Relaxed crystal structures

Zn2GeSiSb4 (I-4), relaxed in r2SCAN+rVV10:
{"group": "I-4", "cell": {"a": 6.065, "c": 11.995}, "sites": [["Zn", "2a", 0, 0, 0], ["Zn", "2c", 0, 0.5, 0.25], ["Si", "2b", 0, 0, 0.5], ["Ge", "2d", 0, 0.5, 0.75], ["Sb", "8g", 0.2497, 0.2545, 0.1231]]}

HfZnAs2 (P3m1), relaxed in r2SCAN+rVV10:
{"group": "P3m1", "cell": {"a": 3.878, "c": 6.524}, "sites": [["Hf", "1a", 0, 0, 0], ["As", "1b", "1/3", "2/3", 0.2544], ["As", "1c", "2/3", "1/3", 0.7801], ["Zn", "1c", "2/3", "1/3", 0.416]]}

ZnSb2 (P42/ncm), relaxed in r2SCAN+rVV10:
{"group": "P4_2/ncm", "origin": 2, "cell": {"a": 5.958, "c": 10.546}, "sites": [["Zn", "4b", 0.75, 0.25, 0.75], ["Sb", "8i", 0.0785, 0.0785, 0.1186]]}

ZnSb2 (P212121), relaxed in r2SCAN+rVV10:
{"group": "P2_12_12_1", "cell": {"a": 6.464, "b": 6.481, "c": 7.615}, "sites": [["Zn", "4a", 0.6132, 0.1984, 0.6019], ["Sb", "4a", 0.3412, 0.0968, 0.8611], ["Sb", "4a", 0.3989, 0.3987, 0.1294]]}
